Relaxed point defects in Nb2MnAl3 (P63/mmc)

Each is one defect in a periodic cell, named by the atoms that it adds and removes. Nearby atoms may have rearranged, and its site needn't be the most stable one. Unless it was free, the lattice is the bulk crystal's, which may come from another functional.

One Nb vacancy (Al24Mn8Nb15, net moment 0.2 μB), relaxed in r2SCAN:
47
Lattice="5.1422 0 8.1884 5.1422 0 -8.1884 -5.1422 8.8569 0" pbc="T T T"
Al 2.549 2.924 -6.16
Al 1.299 5.172 -6.245
Al 0 7.357 -6.187
Al 3.796 0.709 -6.123
Nb 5.132 2.959 -4.553
Nb 2.549 7.379 -4.612
Mn 5.118 0.003 -4.11
Mn 2.57 4.43 -4.128
Nb 2.524 1.501 -3.578
Nb 0.016 5.942 -3.61
Al 5.107 1.499 -2.05
Al 1.076 3.784 -2.114
Al 1.281 8.106 -2.051
Al 6.429 3.649 -2.035
Al 3.833 3.681 -2.037
Al 2.56 5.917 -2.047
Al -1.326 8.12 -2.043
Al 3.827 8.107 -2.046
Nb 7.666 1.407 -0.489
Nb 2.533 1.483 -0.514
Nb 5.138 5.899 -0.521
Nb 0.028 5.958 -0.496
Mn -2.341 4.284 -0.129
Mn 5.122 0.005 -0.004
Mn -0.025 0.103 -0.024
Mn 2.469 4.386 0.003
Al 0.012 2.937 0.458
Nb 5.131 2.956 0.507
Nb -2.586 7.391 0.508
Nb 2.559 7.377 0.518
Al 1.297 0.729 2.044
Al 3.817 0.735 2.029
Al 6.423 0.748 2.046
Al -1.257 5.18 2.035
Al 3.887 5.164 2.03
Al 0 7.352 2.047
Al 2.591 2.927 2.072
Al 1.311 5.2 2.156
Nb 5.175 2.965 3.523
Nb 2.574 7.393 3.601
Mn 5.119 0.006 4.086
Mn 2.736 4.317 4.203
Nb 2.511 1.422 4.565
Nb -0.01 5.888 4.618
Al 4.914 1.634 6.072
Al 1.278 8.133 6.145
Al 2.608 5.908 6.151

One Mn vacancy (Al24Mn7Nb16, net moment 3.8 μB), relaxed in r2SCAN:
47
Lattice="5.1422 0 8.1884 5.1422 0 -8.1884 -5.1422 8.8569 0" pbc="T T T"
Al 3.846 0.742 -6.319
Al 0 7.377 -6.34
Al 2.573 2.925 -6.138
Al 1.267 5.19 -6.141
Nb 5.142 2.948 -4.633
Nb 2.568 7.397 -4.605
Mn 0 8.841 -4.199
Mn 2.559 4.428 -4.094
Nb 2.568 1.46 -3.583
Nb 0 5.897 -3.602
Al 5.142 1.485 -2.088
Al 3.873 3.674 -2.063
Al 6.411 3.674 -2.063
Al 2.573 5.932 -2.05
Al -1.305 8.117 -2.078
Al 1.305 8.117 -2.078
Al 1.267 3.667 -2.047
Al 3.846 8.115 -1.87
Nb 2.639 1.504 -0.528
Nb 7.645 1.504 -0.528
Nb 5.142 5.821 -0.52
Nb 0 5.903 -0.496
Mn 5.142 0 0
Mn -2.571 4.428 0
Mn 2.571 4.428 0
Nb 0 3.036 0.52
Nb 5.142 2.954 0.496
Nb -2.503 7.353 0.528
Nb 2.503 7.353 0.528
Al 1.296 0.742 1.87
Al 3.875 5.19 2.047
Al 3.838 0.74 2.078
Al 6.447 0.74 2.078
Al 2.57 2.925 2.05
Al -1.269 5.182 2.063
Al 1.269 5.182 2.063
Al 0 7.372 2.088
Nb 5.142 2.96 3.602
Nb 2.574 7.397 3.583
Mn 2.583 4.428 4.094
Mn 5.142 0.016 4.199
Nb 2.574 1.46 4.605
Nb 0 5.909 4.633
Al 3.875 3.667 6.141
Al 2.57 5.932 6.138
Al 5.142 1.479 6.34
Al 1.296 8.115 6.319

One Al vacancy (Al23Mn8Nb16), relaxed in r2SCAN:
47
Lattice="5.1422 0 8.1884 5.1422 0 -8.1884 -5.1422 8.8569 0" pbc="T T T"
Al 3.844 0.757 -6.141
Al 2.571 2.954 -6.141
Al 1.276 5.202 -6.141
Al 0.024 7.392 -6.141
Nb 5.07 2.981 -4.586
Nb 2.571 7.416 -4.593
Mn 5.185 0.021 -4.105
Mn 2.571 4.47 -4.062
Nb 2.571 1.458 -3.586
Nb 0.02 5.898 -3.585
Al 6.411 3.671 -2.082
Al -1.3 8.083 -2.075
Al 5.142 1.488 -2.047
Al 1.269 3.671 -2.012
Al 3.873 3.671 -2.012
Al 1.3 8.083 -2.019
Al 3.842 8.083 -2.019
Al 2.571 5.89 -1.923
Nb 2.571 1.399 -0.58
Nb 7.713 1.458 -0.508
Nb -0.02 5.898 -0.509
Nb 5.162 5.898 -0.509
Mn 0.043 0.021 0.011
Mn 5.099 0.021 0.011
Mn -2.571 4.47 -0.032
Mn 2.571 4.124 0.17
Nb -0.072 2.981 0.491
Nb 5.215 2.981 0.491
Nb -2.571 7.416 0.499
Nb 2.571 7.39 0.54
Al 6.441 0.757 2.047
Al 1.325 1.029 2.047
Al 3.817 1.029 2.047
Al -1.276 5.202 2.047
Al 1.254 5.159 2.047
Al 3.889 5.159 2.047
Al -0.024 7.392 2.047
Nb 5.215 2.981 3.603
Nb 2.571 7.39 3.554
Mn 2.571 4.124 3.924
Mn 5.099 0.021 4.083
Nb -0.02 5.898 4.603
Nb 2.571 1.399 4.674
Al 2.571 5.89 6.018
Al 5.142 1.488 6.141
Al 3.873 3.671 6.106
Al 1.3 8.083 6.113
